Relaxed crystal structures

YCrWO6 (P312), relaxed in r2SCAN:
{"group": "P312", "cell": {"a": 5.088, "c": 4.873}, "sites": [["Y", "1a", 0, 0, 0], ["Cr", "1d", "1/3", "2/3", 0.5], ["W", "1f", "2/3", "1/3", 0.5], ["O", "6l", 0.3653, 0.0091, 0.281]]}

YWMoO6 (P312), relaxed in r2SCAN:
{"group": "P312", "cell": {"a": 5.193, "c": 4.929}, "sites": [["Y", "1a", 0, 0, 0], ["Mo", "1d", "1/3", "2/3", 0.5], ["W", "1f", "2/3", "1/3", 0.5], ["O", "6l", 0.3614, 0.0235, 0.2782]]}

YTiRuO6 (P1), relaxed in r2SCAN:
{"group": "P1", "cell": {"a": 5.242, "b": 6.62, "c": 7.482, "alpha": 93.35, "beta": 110.09, "gamma": 108.98}, "sites": [["Y", "1a", 0, 0, 0], ["Y", "1a", 0.4789, 0.0496, 0.5284], ["Ti", "1a", 0.1387, 0.3996, 0.4175], ["Ti", "1a", 0.6376, 0.4053, 0.9278], ["Ru", "1a", 0.3344, 0.629, 0.1052], ["Ru", "1a", 0.8356, 0.6249, 0.5957], ["O", "1a", 0.0161, 0.6387, 0.8759], ["O", "1a", 0.1076, 0.1367, 0.3213], ["O", "1a", 0.1608, 0.7235, 0.5319], ["O", "1a", 0.311, 0.3294, 0.9884], ["O", "1a", 0.3719, 0.9036, 0.208], ["O", "1a", 0.481, 0.4292, 0.6524], ["O", "1a", 0.5188, 0.5677, 0.3525], ["O", "1a", 0.6387, 0.7184, 0.0203], ["O", "1a", 0.6401, 0.1414, 0.8592], ["O", "1a", 0.8255, 0.8969, 0.6647], ["O", "1a", 0.8541, 0.3326, 0.5191], ["O", "1a", 0.9767, 0.4737, 0.168]]}

YMnNbO6 (Cm), relaxed in r2SCAN:
{"group": "Cm", "cell": {"a": 9.693, "b": 3.775, "c": 6.952, "beta": 117.8}, "sites": [["Y", "2a", 0, 0, 0], ["Mn", "2a", 0.2028, 0, 0.6425], ["Nb", "2a", 0.8493, 0, 0.4169], ["O", "2a", 0.0138, 0, 0.3436], ["O", "2a", 0.0546, 0, 0.7256], ["O", "2a", 0.3254, 0, 0.4744], ["O", "2a", 0.3633, 0, 0.9105], ["O", "2a", 0.678, 0, 0.1458], ["O", "2a", 0.7401, 0, 0.6272]]}

YCrMoO6 (P1), relaxed in r2SCAN:
{"group": "P1", "cell": {"a": 3.881, "b": 5.161, "c": 6.669, "alpha": 96.93, "beta": 107.94, "gamma": 110.82}, "sites": [["Y", "1a", 0, 0, 0], ["Cr", "1a", 0.5865, 0.7917, 0.3572], ["Mo", "1a", 0.3893, 0.2954, 0.5636], ["O", "1a", 0.1441, 0.8908, 0.3742], ["O", "1a", 0.3495, 0.3867, 0.2756], ["O", "1a", 0.465, 0.8394, 0.0732], ["O", "1a", 0.5622, 0.2246, 0.8231], ["O", "1a", 0.6705, 0.6874, 0.6507], ["O", "1a", 0.8827, 0.227, 0.5328]]}

YTiRuO6 (P21/m), relaxed in r2SCAN:
{"group": "P2_1/m", "cell": {"a": 9.734, "b": 3.785, "c": 6.959, "beta": 117.57}, "sites": [["Y", "2e", 0.7299, 0.25, 0.9957], ["Ti", "2e", 0.5668, 0.25, 0.3829], ["Ru", "2e", 0.9253, 0.25, 0.6103], ["O", "2e", 0.7332, 0.25, 0.3193], ["O", "2e", 0.7796, 0.25, 0.7072], ["O", "2e", 0.4129, 0.25, 0.1078], ["O", "2e", 0.103, 0.25, 0.875], ["O", "2e", 0.0517, 0.25, 0.4311], ["O", "2e", 0.4673, 0.25, 0.5895]]}

YTiRuO6 (Pmn21), relaxed in r2SCAN:
{"group": "Pmn2_1", "cell": {"a": 7.299, "b": 10.857, "c": 5.164}, "sites": [["Y", "2a", 0, 0.7991, 0.046], ["Y", "2a", 0, 0.2917, 0.4559], ["Ti", "4b", 0.2563, 0.8975, 0.5476], ["Ru", "4b", 0.2459, 0.6119, 0.4543], ["O", "4b", 0.2909, 0.7712, 0.2664], ["O", "2a", 0, 0.1355, 0.1697], ["O", "2a", 0, 0.8901, 0.4479], ["O", "4b", 0.1879, 0.9574, 0.887], ["O", "4b", 0.2065, 0.7172, 0.7464], ["O", "2a", 0, 0.6286, 0.3222], ["O", "2a", 0, 0.3953, 0.0676], ["O", "4b", 0.3162, 0.5376, 0.1223]]}

YTiRuO6 (P21/c), relaxed in r2SCAN:
{"group": "P2_1/n", "cell": {"a": 5.177, "b": 10.817, "c": 7.32, "beta": 89.88}, "sites": [["Y", "4e", 0.0464, 0.0472, 0.2544], ["Ti", "4e", 0.5424, 0.1388, 0.5089], ["Ru", "4e", 0.5557, 0.1406, 0.9987], ["O", "4e", 0.2614, 0.0252, 0.5415], ["O", "4e", 0.2619, 0.0253, 0.9568], ["O", "4e", 0.6768, 0.1191, 0.7518], ["O", "4e", 0.4427, 0.1454, 0.2511], ["O", "4e", 0.8866, 0.2119, 0.4397], ["O", "4e", 0.8817, 0.2109, 0.0672]]}

YTiRuO6 (P312), relaxed in r2SCAN:
{"group": "P312", "cell": {"a": 5.094, "c": 4.869}, "sites": [["Y", "1a", 0, 0, 0], ["Ti", "1d", "1/3", "2/3", 0.5], ["Ru", "1f", "2/3", "1/3", 0.5], ["O", "6l", 0.3607, 0.0015, 0.2808]]}

YTiOsO6 (P312), relaxed in HSE06:
{"group": "P312", "cell": {"a": 5.1, "c": 4.874}, "sites": [["Y", "1a", 0, 0, 0], ["Ti", "1d", "1/3", "2/3", 0.5], ["Os", "1f", "2/3", "1/3", 0.5], ["O", "6l", 0.3593, 0.0004, 0.2824]]}

YTiRuO6 (P2/c), relaxed in HSE06:
{"group": "P2/c", "cell": {"a": 4.85, "b": 8.78, "c": 5.106, "beta": 90.01}, "sites": [["Y", "2e", 0, 0.2436, 0.25], ["Ti", "2f", 0.5, 0.9259, 0.25], ["Ru", "2f", 0.5, 0.5889, 0.25], ["O", "4g", 0.2799, 0.747, 0.1122], ["O", "4g", 0.2818, 0.9314, 0.5682], ["O", "4g", 0.2853, 0.5705, 0.5686]]}

YTiRuO6 (C2/m), relaxed in HSE06:
{"group": "C2/m", "cell": {"a": 10.959, "b": 8.812, "c": 5.072, "beta": 117.5}, "sites": [["Y", "4i", 0.2492, 0, 0.2382], ["Ti", "4g", 0, 0.3372, 0], ["Ru", "4h", 0, 0.1696, 0.5], ["O", "4i", 0.1064, 0, 0.4639], ["O", "4i", 0.6096, 0, 0.9756], ["O", "8j", 0.1087, 0.1803, 0.9253], ["O", "8j", 0.1096, 0.3187, 0.4325]]}

YTiRuO6 (C2/m), relaxed in r2SCAN:
{"group": "C2/m", "cell": {"a": 10.955, "b": 8.857, "c": 5.092, "beta": 117.64}, "sites": [["Y", "4i", 0.2492, 0, 0.2382], ["Ti", "4g", 0, 0.3373, 0], ["Ru", "4h", 0, 0.17, 0.5], ["O", "4i", 0.1065, 0, 0.4635], ["O", "4i", 0.6106, 0, 0.9763], ["O", "8j", 0.1097, 0.1807, 0.9279], ["O", "8j", 0.1108, 0.3194, 0.4333]]}
